Relaxed structures from a DFT study of an adlayer of CH3C on Si-terminated TiSi(210) (axes b < c < a)

They can include metastable forms and reference structures, such as a clean host or a free molecule. Learned potentials proposed many of the starting structures, and made any amorphous part.

A slab (C16H24Si32Ti32), relaxed in rev-vdW-DF2 with the first 36 atoms held:
104
Lattice="10.9641 0 0 -4.5495 8.8918 0 0 0 25" pbc="T T F"
Si -0.157 1.901 6
Si 4.657 3.206 6
Si -2.432 6.347 6
Si 2.382 7.652 6
Ti 2.087 3.151 6.142
Ti 6.984 4.295 6.142
Ti -0.188 7.597 6.142
Ti 4.709 8.741 6.142
Ti 1.447 0.019 6.636
Ti 6.344 1.162 6.636
Ti -0.828 4.465 6.636
Ti 4.069 5.608 6.636
Si 3.774 1.107 6.778
Si 8.588 2.413 6.778
Si 1.499 5.553 6.778
Si 6.313 6.859 6.778
Si 8.401 0.67 8.426
Si 2.251 1.975 8.426
Si 6.126 5.116 8.426
Si -0.024 6.421 8.426
Ti -0.319 1.92 8.568
Ti 4.578 3.064 8.568
Ti -2.594 6.366 8.568
Ti 2.303 7.51 8.568
Ti 7.73 3.234 9.062
Ti 1.663 4.377 9.062
Ti 5.455 7.68 9.062
Ti -0.612 8.823 9.062
Si 6.182 1.181 9.204
Si -0.907 4.322 9.204
Si 3.907 5.627 9.204
Si -3.182 8.768 9.204
Si -0.155 0.744 10.852
Si 3.72 3.885 10.852
Si -2.43 5.19 10.852
Si 1.445 8.331 10.852
Ti 2.129 1.861 11.014
Ti -0.149 6.309 11.033
Ti 8.213 0.68 11.096
Ti 5.935 5.129 11.094
Ti 5.32 1.984 11.398
Ti 3.033 6.415 11.433
Ti -0.753 3.154 11.503
Ti -3.021 7.608 11.527
Si 7.594 3.133 11.599
Si 1.47 4.403 11.584
Si 5.321 7.574 11.61
Si -0.797 8.86 11.605
Ti -0.102 0.631 13.408
Si 1.36 2.805 13.386
Ti 3.819 3.686 13.365
Ti -2.38 5.099 13.395
Si -0.903 7.271 13.436
Ti 1.562 8.12 13.394
Si 6.227 4.436 13.763
Si 3.956 8.873 13.784
Ti 2.616 0.67 13.893
Si 5.002 1.515 13.883
Ti 7.43 2.184 13.883
Ti 0.374 5.126 13.868
Ti 5.149 6.626 13.907
Si -1.037 2.96 14.05
Si 2.729 5.933 13.961
Si -3.331 7.423 14.085
C 2.148 4.188 14.649
C -0.108 8.719 14.637
C 9.173 1.428 14.85
C 5.636 2.983 14.861
C 6.921 5.858 14.871
C 3.365 7.425 14.896
C -1.234 4.505 15.013
C 1.106 0.079 15.115
H 0.318 5.676 16.003
C 2.237 3.724 16.104
C -0.639 5.097 16.238
C -0.176 8.615 16.159
H 3.017 2.966 16.257
C 8.96 1.566 16.36
C 5.509 3.121 16.378
H 1.292 3.267 16.438
C 7.042 5.795 16.395
C 3.265 7.504 16.417
H -0.591 7.65 16.475
C 0.916 0.231 16.601
H 3.726 0.5 16.608
H 7.89 1.705 16.614
H 0.814 8.721 16.631
H 4.991 4.044 16.678
H 7.491 4.848 16.724
H -1.294 5.851 16.697
H 4.929 2.282 16.789
H 9.489 2.443 16.763
H 2.454 4.558 16.792
H -3.274 6.599 16.771
H 2.586 6.718 16.789
H 2.857 8.459 16.776
H 9.297 0.689 16.922
H 0.711 1.281 16.865
H 6.478 3.116 16.898
H 6.072 5.907 16.913
H 4.237 7.358 16.924
H -0.343 4.373 17.016
H 6.484 8.533 16.991
H -2.747 8.817 17.187

A slab (C20H30Si32Ti32), relaxed in rev-vdW-DF2 with the first 36 atoms held:
114
Lattice="10.9641 0 0 -4.5495 8.8918 0 0 0 25" pbc="T T F"
Si -0.157 1.901 6
Si 4.657 3.206 6
Si -2.432 6.347 6
Si 2.382 7.652 6
Ti 2.087 3.151 6.142
Ti 6.984 4.295 6.142
Ti -0.188 7.597 6.142
Ti 4.709 8.741 6.142
Ti 1.447 0.019 6.636
Ti 6.344 1.162 6.636
Ti -0.828 4.465 6.636
Ti 4.069 5.608 6.636
Si 3.774 1.107 6.778
Si 8.588 2.413 6.778
Si 1.499 5.553 6.778
Si 6.313 6.859 6.778
Si 8.401 0.67 8.426
Si 2.251 1.975 8.426
Si 6.126 5.116 8.426
Si -0.024 6.421 8.426
Ti -0.319 1.92 8.568
Ti 4.578 3.064 8.568
Ti -2.594 6.366 8.568
Ti 2.303 7.51 8.568
Ti 7.73 3.234 9.062
Ti 1.663 4.377 9.062
Ti 5.455 7.68 9.062
Ti -0.612 8.823 9.062
Si 6.182 1.181 9.204
Si -0.907 4.322 9.204
Si 3.907 5.627 9.204
Si -3.182 8.768 9.204
Si -0.155 0.744 10.852
Si 3.72 3.885 10.852
Si -2.43 5.19 10.852
Si 1.445 8.331 10.852
Ti 8.219 0.698 10.974
Ti 5.958 5.116 11.009
Ti -0.054 6.242 10.952
Ti 2.144 1.834 11.063
Ti 5.299 1.972 11.544
Ti -0.757 3.158 11.482
Ti 3.036 6.441 11.498
Si -0.767 8.77 11.518
Si 5.37 7.537 11.574
Ti -3.057 7.603 11.578
Si 7.638 3.078 11.677
Si 1.509 4.321 11.658
Si -1.014 6.991 13.2
Si 3.806 8.407 13.168
Si 6.081 3.951 13.289
Ti -0.129 0.666 13.393
Ti 3.554 3.933 13.434
Ti 8.337 5.002 13.518
Ti 3.062 0.742 13.649
Ti 1.193 8.394 13.705
Ti 0.765 5.289 13.857
Ti 5.685 6.513 13.928
Ti 7.897 1.861 14.085
Si -0.791 3.223 14.061
Si 3.042 6.318 14.09
Si 5.16 1.974 14.219
Si -3.045 7.8 14.295
Si 1.647 2.486 14.506
C 4.869 8.827 14.641
C -1.024 8.124 14.809
C 4.347 5.294 14.909
C 1.123 0.723 15.043
C 8.595 3.651 14.972
C 3.524 2.455 15.058
C 7.342 6.291 15.135
C 1.601 6.799 15.106
C 6.351 0.948 15.207
C 0.593 3.753 15.276
C 4.598 8.325 16.029
H 8.288 1.848 16.136
H 3.586 7.929 16.136
C -0.986 7.602 16.21
C 8.418 2.958 16.268
H -0.889 6.51 16.254
H 5.297 7.519 16.313
C 4.492 4.997 16.369
C 0.868 0.591 16.541
H 5.271 4.231 16.501
C 3.518 2.233 16.574
C 7.457 5.918 16.596
C 1.733 6.719 16.621
C 6.274 0.997 16.725
H 9.289 0.213 16.795
H 0.021 1.233 16.819
H 3.503 1.165 16.812
H 7.545 3.293 16.842
C 0.45 3.924 16.781
H 3.578 4.578 16.803
H 6.85 5.04 16.826
H -1.892 7.874 16.767
H -0.147 8.031 16.758
H -3.979 8.467 16.814
H 9.301 3.017 16.917
H -2.484 5.665 16.907
H 2.598 6.125 16.926
H -0.343 4.647 17.032
H 4.788 5.859 16.988
H 5.408 0.471 17.142
H 6.199 2.021 17.119
H 2.643 2.689 17.058
H 4.391 2.652 17.08
H 0.871 6.261 17.108
H 1.859 7.694 17.097
H 7.168 0.568 17.204
H 1.705 0.86 17.192
H 1.378 4.312 17.217
H 0.224 2.996 17.325
H 7.103 6.707 17.286

A slab (C20H30Si32Ti32), relaxed in rev-vdW-DF2 with the first 36 atoms held:
114
Lattice="10.9641 0 0 -4.5495 8.8918 0 0 0 25" pbc="T T F"
Si -0.157 1.901 6
Si 4.657 3.206 6
Si -2.432 6.347 6
Si 2.382 7.652 6
Ti 2.087 3.151 6.142
Ti 6.984 4.295 6.142
Ti -0.188 7.597 6.142
Ti 4.709 8.741 6.142
Ti 1.447 0.019 6.636
Ti 6.344 1.162 6.636
Ti -0.828 4.465 6.636
Ti 4.069 5.608 6.636
Si 3.774 1.107 6.778
Si 8.588 2.413 6.778
Si 1.499 5.553 6.778
Si 6.313 6.859 6.778
Si 8.401 0.67 8.426
Si 2.251 1.975 8.426
Si 6.126 5.116 8.426
Si -0.024 6.421 8.426
Ti -0.319 1.92 8.568
Ti 4.578 3.064 8.568
Ti -2.594 6.366 8.568
Ti 2.303 7.51 8.568
Ti 7.73 3.234 9.062
Ti 1.663 4.377 9.062
Ti 5.455 7.68 9.062
Ti -0.612 8.823 9.062
Si 6.182 1.181 9.204
Si -0.907 4.322 9.204
Si 3.907 5.627 9.204
Si -3.182 8.768 9.204
Si -0.155 0.744 10.852
Si 3.72 3.885 10.852
Si -2.43 5.19 10.852
Si 1.445 8.331 10.852
Ti 8.219 0.697 10.974
Ti 5.958 5.116 11.008
Ti -0.054 6.242 10.952
Ti 2.144 1.833 11.064
Ti 5.3 1.972 11.544
Ti -0.756 3.158 11.481
Ti 3.037 6.441 11.499
Si -0.767 8.77 11.517
Si 5.371 7.537 11.573
Ti -3.056 7.603 11.578
Si 7.639 3.078 11.677
Si 1.509 4.32 11.659
Si -1.013 6.992 13.199
Si 3.809 8.408 13.168
Si 6.083 3.952 13.289
Ti -0.124 0.666 13.395
Ti 3.556 3.934 13.433
Ti 8.338 5.001 13.518
Ti 3.066 0.74 13.65
Ti 1.195 8.396 13.705
Ti 0.766 5.293 13.856
Ti 5.687 6.512 13.927
Ti 7.902 1.861 14.086
Si -0.787 3.224 14.059
Si 3.044 6.32 14.09
Si 5.163 1.974 14.219
Si -3.043 7.799 14.295
Si 1.65 2.483 14.505
C 4.873 8.828 14.64
C -1.021 8.123 14.811
C 4.348 5.295 14.909
C 1.125 0.722 15.046
C 8.6 3.651 14.972
C 3.527 2.455 15.057
C 7.343 6.291 15.134
C 1.604 6.802 15.107
C 6.354 0.949 15.207
C 0.598 3.753 15.271
C 4.604 8.324 16.028
H 8.294 1.848 16.138
H 3.591 7.931 16.137
C -0.984 7.598 16.211
C 8.424 2.959 16.269
H -0.885 6.507 16.253
H 5.301 7.515 16.309
C 4.492 4.997 16.369
C 0.875 0.588 16.544
H 5.271 4.231 16.5
C 3.521 2.234 16.573
C 7.458 5.917 16.595
C 1.737 6.723 16.622
C 6.277 0.999 16.724
H 9.299 0.21 16.795
H 0.034 1.234 16.826
H 3.508 1.165 16.811
H 7.551 3.292 16.843
C 0.457 3.926 16.776
H 3.578 4.578 16.803
H 6.853 5.036 16.822
H -1.89 7.868 16.767
H -0.145 8.029 16.76
H -3.977 8.465 16.816
H 9.309 3.018 16.916
H -2.483 5.666 16.907
H 2.603 6.13 16.926
H -0.337 4.647 17.026
H 4.79 5.858 16.988
H 5.411 0.474 17.14
H 6.201 2.024 17.117
H 2.643 2.687 17.056
H 4.392 2.655 17.08
H 0.876 6.264 17.11
H 1.863 7.699 17.096
H 7.171 0.571 17.204
H 1.716 0.85 17.192
H 1.385 4.316 17.211
H 0.234 2.998 17.322
H 7.1 6.702 17.286

A slab (C20H30Si32Ti32), relaxed in rev-vdW-DF2 with the first 36 atoms held:
114
Lattice="10.9641 0 0 -4.5495 8.8918 0 0 0 25" pbc="T T F"
Si -0.157 1.901 6
Si 4.657 3.206 6
Si -2.432 6.347 6
Si 2.382 7.652 6
Ti 2.087 3.151 6.142
Ti 6.984 4.295 6.142
Ti -0.188 7.597 6.142
Ti 4.709 8.741 6.142
Ti 1.447 0.019 6.636
Ti 6.344 1.162 6.636
Ti -0.828 4.465 6.636
Ti 4.069 5.608 6.636
Si 3.774 1.107 6.778
Si 8.588 2.413 6.778
Si 1.499 5.553 6.778
Si 6.313 6.859 6.778
Si 8.401 0.67 8.426
Si 2.251 1.975 8.426
Si 6.126 5.116 8.426
Si -0.024 6.421 8.426
Ti -0.319 1.92 8.568
Ti 4.578 3.064 8.568
Ti -2.594 6.366 8.568
Ti 2.303 7.51 8.568
Ti 7.73 3.234 9.062
Ti 1.663 4.377 9.062
Ti 5.455 7.68 9.062
Ti -0.612 8.823 9.062
Si 6.182 1.181 9.204
Si -0.907 4.322 9.204
Si 3.907 5.627 9.204
Si -3.182 8.768 9.204
Si -0.155 0.744 10.852
Si 3.72 3.885 10.852
Si -2.43 5.19 10.852
Si 1.445 8.331 10.852
Ti 8.231 0.724 10.97
Ti 2.181 1.8 10.994
Ti 5.952 5.109 11.011
Ti -0.094 6.269 11.064
Ti -3.013 7.599 11.447
Ti 5.259 1.998 11.463
Ti 3.03 6.433 11.485
Ti -0.769 3.112 11.566
Si 1.512 4.281 11.606
Si 5.375 7.519 11.571
Si 7.626 3.112 11.721
Si -0.774 8.773 11.705
Si 3.816 8.462 13.16
Ti -0.159 0.564 13.344
Ti 3.729 4.207 13.381
Si 6.315 4.224 13.441
Ti 1.387 8.677 13.383
Ti -2.167 4.856 13.499
Ti 0.799 5.027 13.872
Si -0.575 7.071 13.851
Ti 2.818 0.692 13.976
Si 2.744 6.494 14.043
Ti 5.336 6.567 13.987
Si -3.138 7.263 13.952
Ti 8.007 1.953 14.053
Si 5.164 2.16 14.084
Si -0.464 2.937 14.341
C 7.117 5.636 14.641
C 4.946 8.753 14.648
C 0.953 1.476 14.821
Si 2.099 3.014 14.796
C 1.111 6.998 14.838
C 6.361 1.012 14.913
C 3.974 5.6 15.087
C -1.777 7.911 15.117
C 8.92 3.393 15.173
C 3.746 2.387 15.268
C 0.836 4.052 15.653
H 8.011 1.629 16.144
C 6.798 5.476 16.118
C 4.63 8.431 16.08
C 6.933 1.346 16.241
H 3.618 8.045 16.217
C 0.816 0.971 16.264
H 6.345 4.49 16.295
C 1.122 7.266 16.334
H -3.955 8.795 16.28
H 6.069 6.209 16.488
H 5.316 7.678 16.496
C 3.77 5.377 16.556
C -1.785 7.518 16.585
H 0.676 8.239 16.565
H 9.306 0.406 16.744
H 6.478 2.208 16.736
C 8.871 3.587 16.674
H 2.14 7.282 16.741
H -0.013 1.463 16.787
C 4.026 2.179 16.763
H 2.725 5.15 16.772
H 7.67 5.577 16.761
H -1.374 6.512 16.753
H 6.939 0.506 16.948
H 1.717 1.121 16.873
H 4.369 4.543 16.933
H 0.59 6.501 16.905
H 4.353 1.144 16.953
H -1.642 4.532 17.003
H -2.8 7.519 16.998
H 7.858 3.559 17.086
H 4.815 2.83 17.168
H 9.406 2.784 17.206
C 0.747 3.974 17.169
H 4.041 6.247 17.18
H -1.203 8.215 17.204
H 3.141 2.363 17.388
H 0.228 3.092 17.559
H 1.745 3.937 17.628
H 0.232 4.843 17.608

A slab (C20H30Si32Ti32), relaxed in rev-vdW-DF2 with the first 36 atoms held:
114
Lattice="10.9641 0 0 -4.5495 8.8918 0 0 0 25" pbc="T T F"
Si -0.157 1.901 6
Si 4.657 3.206 6
Si -2.432 6.347 6
Si 2.382 7.652 6
Ti 2.087 3.151 6.142
Ti 6.984 4.295 6.142
Ti -0.188 7.597 6.142
Ti 4.709 8.741 6.142
Ti 1.447 0.019 6.636
Ti 6.344 1.162 6.636
Ti -0.828 4.465 6.636
Ti 4.069 5.608 6.636
Si 3.774 1.107 6.778
Si 8.588 2.413 6.778
Si 1.499 5.553 6.778
Si 6.313 6.859 6.778
Si 8.401 0.67 8.426
Si 2.251 1.975 8.426
Si 6.126 5.116 8.426
Si -0.024 6.421 8.426
Ti -0.319 1.92 8.568
Ti 4.578 3.064 8.568
Ti -2.594 6.366 8.568
Ti 2.303 7.51 8.568
Ti 7.73 3.234 9.062
Ti 1.663 4.377 9.062
Ti 5.455 7.68 9.062
Ti -0.612 8.823 9.062
Si 6.182 1.181 9.204
Si -0.907 4.322 9.204
Si 3.907 5.627 9.204
Si -3.182 8.768 9.204
Si -0.155 0.744 10.852
Si 3.72 3.885 10.852
Si -2.43 5.19 10.852
Si 1.445 8.331 10.852
Ti 8.23 0.725 10.969
Ti 2.181 1.8 10.994
Ti 5.952 5.11 11.011
Ti -0.094 6.268 11.064
Ti -3.012 7.599 11.447
Ti 5.259 1.998 11.463
Ti 3.03 6.432 11.484
Ti -0.769 3.112 11.566
Si 1.512 4.281 11.606
Si 5.375 7.519 11.57
Si 7.626 3.112 11.723
Si -0.773 8.773 11.706
Si 3.814 8.462 13.156
Ti -0.157 0.566 13.344
Ti 3.731 4.209 13.381
Si 6.316 4.227 13.443
Ti 1.386 8.678 13.384
Ti -2.166 4.856 13.501
Ti 0.799 5.028 13.87
Si -0.575 7.072 13.851
Ti 2.82 0.693 13.976
Si 2.744 6.495 14.043
Ti 5.337 6.571 13.987
Si -3.136 7.264 13.952
Ti 8.008 1.95 14.055
Si 5.165 2.163 14.085
Si -0.464 2.939 14.343
C 7.117 5.638 14.643
C 4.939 8.761 14.644
C 0.955 1.476 14.822
Si 2.1 3.015 14.795
C 1.111 6.997 14.836
C 6.36 1.011 14.914
C 3.976 5.604 15.088
C -1.776 7.912 15.117
C 8.92 3.39 15.176
C 3.747 2.39 15.269
C 0.835 4.051 15.651
H 8.008 1.632 16.148
C 6.802 5.478 16.121
C 4.629 8.435 16.076
C 6.93 1.346 16.243
H 3.616 8.051 16.216
C 0.818 0.97 16.264
H 6.345 4.495 16.299
C 1.123 7.266 16.332
H -3.955 8.794 16.28
H 6.081 6.216 16.496
H 5.315 7.68 16.486
C 3.774 5.381 16.557
C -1.783 7.518 16.585
H 0.677 8.238 16.564
H 9.309 0.408 16.743
H 6.472 2.207 16.737
C 8.871 3.585 16.677
H 2.141 7.281 16.739
H -0.01 1.464 16.788
C 4.023 2.185 16.765
H 2.73 5.151 16.775
H 7.677 5.574 16.761
H -1.372 6.512 16.752
H 1.72 1.118 16.873
H 4.376 4.55 16.934
H 0.591 6.5 16.904
H 6.935 0.505 16.95
H 4.349 1.15 16.959
H -1.643 4.53 17.005
H -2.798 7.519 16.998
H 7.858 3.557 17.09
H 4.813 2.836 17.171
H 9.408 2.784 17.21
C 0.746 3.977 17.167
H 4.042 6.252 17.18
H -1.2 8.214 17.204
H 3.138 2.372 17.388
H 0.231 3.095 17.56
H 1.744 3.946 17.626
H 0.228 4.846 17.604

A slab (C22H33Si32Ti32), relaxed in rev-vdW-DF2 with the first 36 atoms held:
119
Lattice="10.9641 0 0 -4.5495 8.8918 0 0 0 25" pbc="T T F"
Si -0.157 1.901 6
Si 4.657 3.206 6
Si -2.432 6.347 6
Si 2.382 7.652 6
Ti 2.087 3.151 6.142
Ti 6.984 4.295 6.142
Ti -0.188 7.597 6.142
Ti 4.709 8.741 6.142
Ti 1.447 0.019 6.636
Ti 6.344 1.162 6.636
Ti -0.828 4.465 6.636
Ti 4.069 5.608 6.636
Si 3.774 1.107 6.778
Si 8.588 2.413 6.778
Si 1.499 5.553 6.778
Si 6.313 6.859 6.778
Si 8.401 0.67 8.426
Si 2.251 1.975 8.426
Si 6.126 5.116 8.426
Si -0.024 6.421 8.426
Ti -0.319 1.92 8.568
Ti 4.578 3.064 8.568
Ti -2.594 6.366 8.568
Ti 2.303 7.51 8.568
Ti 7.73 3.234 9.062
Ti 1.663 4.377 9.062
Ti 5.455 7.68 9.062
Ti -0.612 8.823 9.062
Si 6.182 1.181 9.204
Si -0.907 4.322 9.204
Si 3.907 5.627 9.204
Si -3.182 8.768 9.204
Si -0.155 0.744 10.852
Si 3.72 3.885 10.852
Si -2.43 5.19 10.852
Si 1.445 8.331 10.852
Ti 8.222 0.703 11.034
Ti 2.117 1.845 11.021
Ti 5.947 5.098 11.084
Ti -0.135 6.299 11.067
Ti 5.318 1.987 11.459
Ti 3.068 6.474 11.516
Si 5.394 7.55 11.547
Ti -0.76 3.154 11.608
Ti -3.002 7.59 11.611
Si -0.809 8.87 11.59
Si 7.595 3.137 11.738
Si 1.523 4.365 11.652
Ti -0.135 0.672 13.338
Ti 1.359 8.416 13.255
Ti -2.42 5.182 13.363
Si 3.989 8.489 13.366
Ti 3.739 4.046 13.485
Si -0.855 7.211 13.487
Si 1.481 2.717 13.672
Si 6.277 4.122 13.796
Ti 0.568 5.204 13.779
Ti 5.229 6.355 13.762
Ti 2.546 0.49 13.951
Si 4.842 1.706 14.007
Ti 7.643 1.854 14.006
Si 2.692 6.552 14.096
Si -1.037 3.126 14.217
Si -3.539 7.397 14.303
C 3.114 2.39 14.611
C 5.483 8.123 14.639
C -0.157 8.71 14.63
C 6.995 5.616 14.828
C -1.006 5.835 14.802
C 2.691 8.682 14.805
C 5.938 2.748 15.041
C 0.525 3.563 15.057
C 3.645 5.402 15.105
C 8.653 2.593 15.482
C -2.869 8.585 15.521
H -0.135 1.034 15.567
C 10.094 0.202 15.747
H 9.148 0.715 15.843
C 3.114 2.253 16.124
H 0.648 7.428 16.134
C 0.134 8.391 16.066
C -1.326 5.952 16.247
C 6.66 5.647 16.317
C 2.932 8.413 16.281
H -2.03 6.767 16.434
H 5.346 0.249 16.492
H 3.875 1.561 16.483
H 2.168 1.86 16.47
C 0.774 3.739 16.529
H 5.792 5.034 16.513
H 3.904 7.969 16.473
C 5.979 2.815 16.551
H 3.271 3.199 16.634
H -1.814 5.035 16.575
C 3.641 5.524 16.622
H 6.383 6.656 16.648
H 1.704 4.269 16.722
H 2.218 7.71 16.709
H -0.735 8.328 16.711
H 5.813 8.644 16.708
H 7.42 0.433 16.892
H 6.842 3.358 16.917
H -0.46 6.118 16.903
H 6.048 1.804 16.978
C 8.945 2.615 16.955
H 5.099 3.269 17.014
H -0.024 4.319 16.988
H 7.456 5.297 16.983
H 2.645 5.79 17.005
H 4.311 6.308 16.993
C -2.995 8.684 17.023
H 0.824 2.804 17.106
H -1.001 2.277 17.187
H 3.945 4.613 17.154
H 0.995 0.687 17.342
H 8.839 3.597 17.44
H 8.265 1.94 17.499
H -3.466 7.823 17.523
H -2.012 8.811 17.504

A slab (C22H33Si32Ti32), relaxed in rev-vdW-DF2 with the first 36 atoms held:
119
Lattice="10.9641 0 0 -4.5495 8.8918 0 0 0 25" pbc="T T F"
Si -0.157 1.901 6
Si 4.657 3.206 6
Si -2.432 6.347 6
Si 2.382 7.652 6
Ti 2.087 3.151 6.142
Ti 6.984 4.295 6.142
Ti -0.188 7.597 6.142
Ti 4.709 8.741 6.142
Ti 1.447 0.019 6.636
Ti 6.344 1.162 6.636
Ti -0.828 4.465 6.636
Ti 4.069 5.608 6.636
Si 3.774 1.107 6.778
Si 8.588 2.413 6.778
Si 1.499 5.553 6.778
Si 6.313 6.859 6.778
Si 8.401 0.67 8.426
Si 2.251 1.975 8.426
Si 6.126 5.116 8.426
Si -0.024 6.421 8.426
Ti -0.319 1.92 8.568
Ti 4.578 3.064 8.568
Ti -2.594 6.366 8.568
Ti 2.303 7.51 8.568
Ti 7.73 3.234 9.062
Ti 1.663 4.377 9.062
Ti 5.455 7.68 9.062
Ti -0.612 8.823 9.062
Si 6.182 1.181 9.204
Si -0.907 4.322 9.204
Si 3.907 5.627 9.204
Si -3.182 8.768 9.204
Si -0.155 0.744 10.852
Si 3.72 3.885 10.852
Si -2.43 5.19 10.852
Si 1.445 8.331 10.852
Ti 8.223 0.701 11.042
Ti 2.122 1.847 11.021
Ti 5.949 5.094 11.078
Ti -0.141 6.306 11.058
Ti 5.318 1.988 11.469
Ti 3.066 6.476 11.531
Si 5.397 7.549 11.545
Ti -0.768 3.148 11.576
Ti -2.999 7.587 11.611
Si -0.804 8.867 11.591
Si 1.514 4.375 11.651
Si 7.594 3.13 11.755
Ti -0.131 0.651 13.325
Ti 1.367 8.416 13.262
Ti -2.416 5.172 13.362
Si 3.997 8.471 13.373
Ti 3.736 4.067 13.479
Si -0.842 7.199 13.482
Si 1.535 2.7 13.565
Si 6.28 4.091 13.823
Ti 0.575 5.207 13.832
Ti 5.262 6.349 13.758
Ti 2.561 0.483 13.953
Si 4.844 1.717 14.038
Ti 7.66 1.84 14.04
Si 2.707 6.537 14.121
Si -1.025 3.111 14.16
Si -3.523 7.388 14.323
C 3.111 2.386 14.621
C 5.5 8.109 14.646
C -0.148 8.701 14.633
C 7.001 5.594 14.834
C -1.067 5.856 14.801
C 2.699 8.642 14.819
C 0.561 3.452 14.943
C 5.975 2.707 15.087
C 3.741 5.406 15.097
C 8.713 2.598 15.474
C -2.859 8.594 15.526
H -0.122 1.01 15.591
H 1.117 5.422 15.729
C 10.103 0.186 15.759
H 9.158 0.701 15.842
C 0.995 4.31 16.046
C 3.038 2.262 16.14
C 0.131 8.392 16.071
H 0.672 7.447 16.15
C 6.719 5.571 16.331
C -1.342 5.961 16.259
C 2.943 8.425 16.303
H 1.993 4.098 16.401
H 5.316 0.27 16.505
H 3.614 1.419 16.524
H 2.004 2.121 16.462
H 5.84 4.975 16.525
H -2.095 6.722 16.475
H 3.904 7.962 16.503
C 6.02 2.739 16.602
H -1.74 5.01 16.607
C 3.739 5.544 16.613
H 3.422 3.143 16.654
H 6.493 6.572 16.72
H -0.747 8.303 16.701
H 5.803 8.621 16.722
H 2.214 7.759 16.766
H 7.464 0.47 16.878
C 9.137 2.652 16.915
H 0.298 4.353 16.887
H 7.52 5.157 16.949
H -0.476 6.186 16.894
H 6.041 1.72 17.008
H -0.738 2.525 17.044
H 6.911 3.23 16.984
H 2.749 5.836 16.998
H 4.426 6.315 16.978
C -2.995 8.716 17.024
H 5.16 3.22 17.079
H 4.018 4.628 17.151
H 1.02 0.741 17.319
H 8.874 3.585 17.436
H 8.648 1.85 17.496
H -3.496 7.875 17.531
H -2.014 8.817 17.514

A slab (C22H33Si32Ti32), relaxed in rev-vdW-DF2 with the first 36 atoms held:
119
Lattice="10.9641 0 0 -4.5495 8.8918 0 0 0 25" pbc="T T F"
Si -0.157 1.901 6
Si 4.657 3.206 6
Si -2.432 6.347 6
Si 2.382 7.652 6
Ti 2.087 3.151 6.142
Ti 6.984 4.295 6.142
Ti -0.188 7.597 6.142
Ti 4.709 8.741 6.142
Ti 1.447 0.019 6.636
Ti 6.344 1.162 6.636
Ti -0.828 4.465 6.636
Ti 4.069 5.608 6.636
Si 3.774 1.107 6.778
Si 8.588 2.413 6.778
Si 1.499 5.553 6.778
Si 6.313 6.859 6.778
Si 8.401 0.67 8.426
Si 2.251 1.975 8.426
Si 6.126 5.116 8.426
Si -0.024 6.421 8.426
Ti -0.319 1.92 8.568
Ti 4.578 3.064 8.568
Ti -2.594 6.366 8.568
Ti 2.303 7.51 8.568
Ti 7.73 3.234 9.062
Ti 1.663 4.377 9.062
Ti 5.455 7.68 9.062
Ti -0.612 8.823 9.062
Si 6.182 1.181 9.204
Si -0.907 4.322 9.204
Si 3.907 5.627 9.204
Si -3.182 8.768 9.204
Si -0.155 0.744 10.852
Si 3.72 3.885 10.852
Si -2.43 5.19 10.852
Si 1.445 8.331 10.852
Ti 8.223 0.704 11.034
Ti 2.117 1.846 11.02
Ti 5.947 5.098 11.084
Ti -0.135 6.3 11.066
Ti 5.319 1.988 11.458
Ti 3.069 6.475 11.517
Si 5.394 7.551 11.547
Ti -0.76 3.154 11.608
Ti -3.001 7.59 11.611
Si -0.808 8.871 11.59
Si 7.595 3.139 11.738
Si 1.523 4.366 11.651
Ti -0.134 0.674 13.336
Ti 1.362 8.418 13.255
Ti -2.419 5.185 13.362
Si 3.991 8.49 13.367
Ti 3.741 4.047 13.484
Si -0.853 7.214 13.486
Si 1.483 2.719 13.67
Si 6.28 4.125 13.799
Ti 0.568 5.206 13.778
Ti 5.23 6.356 13.764
Ti 2.547 0.492 13.95
Si 4.845 1.709 14.007
Ti 7.649 1.857 14.006
Si 2.692 6.552 14.097
Si -1.033 3.128 14.216
Si -3.538 7.4 14.304
C 3.116 2.392 14.609
C 5.484 8.127 14.638
C -0.155 8.714 14.629
C 6.997 5.619 14.83
C -1.003 5.839 14.802
C 2.694 8.689 14.805
C 5.942 2.749 15.041
C 0.527 3.564 15.056
C 3.65 5.404 15.104
C 8.658 2.596 15.482
C -2.867 8.59 15.521
H -0.133 1.033 15.574
C 10.095 0.202 15.75
H 9.149 0.716 15.845
C 3.116 2.258 16.122
H 0.647 7.433 16.136
C 0.136 8.397 16.065
C -1.324 5.96 16.245
C 6.664 5.651 16.32
C 2.932 8.414 16.28
H -2.027 6.776 16.431
H 5.351 0.254 16.49
H 3.878 1.567 16.482
H 2.171 1.866 16.469
C 0.779 3.75 16.526
H 5.799 5.036 16.519
H 3.905 7.971 16.471
C 5.986 2.816 16.551
H 3.273 3.205 16.63
H -1.813 5.043 16.575
C 3.649 5.526 16.621
H 6.386 6.66 16.649
H 1.706 4.287 16.713
H 2.219 7.708 16.704
H -0.734 8.339 16.71
H 5.81 8.64 16.71
H 7.42 0.43 16.897
H 6.848 3.361 16.915
H -0.458 6.126 16.902
H 6.058 1.806 16.979
C 8.954 2.618 16.955
H 5.105 3.268 17.014
H -0.022 4.326 16.984
H 7.461 5.303 16.987
H 2.654 5.793 17.007
H 4.318 6.311 16.992
C -2.994 8.691 17.023
H 0.838 2.818 17.108
H -0.992 2.28 17.184
H 3.954 4.615 17.153
H 0.996 0.695 17.339
H 8.848 3.6 17.439
H 8.275 1.942 17.5
H -3.466 7.832 17.525
H -2.011 8.818 17.504
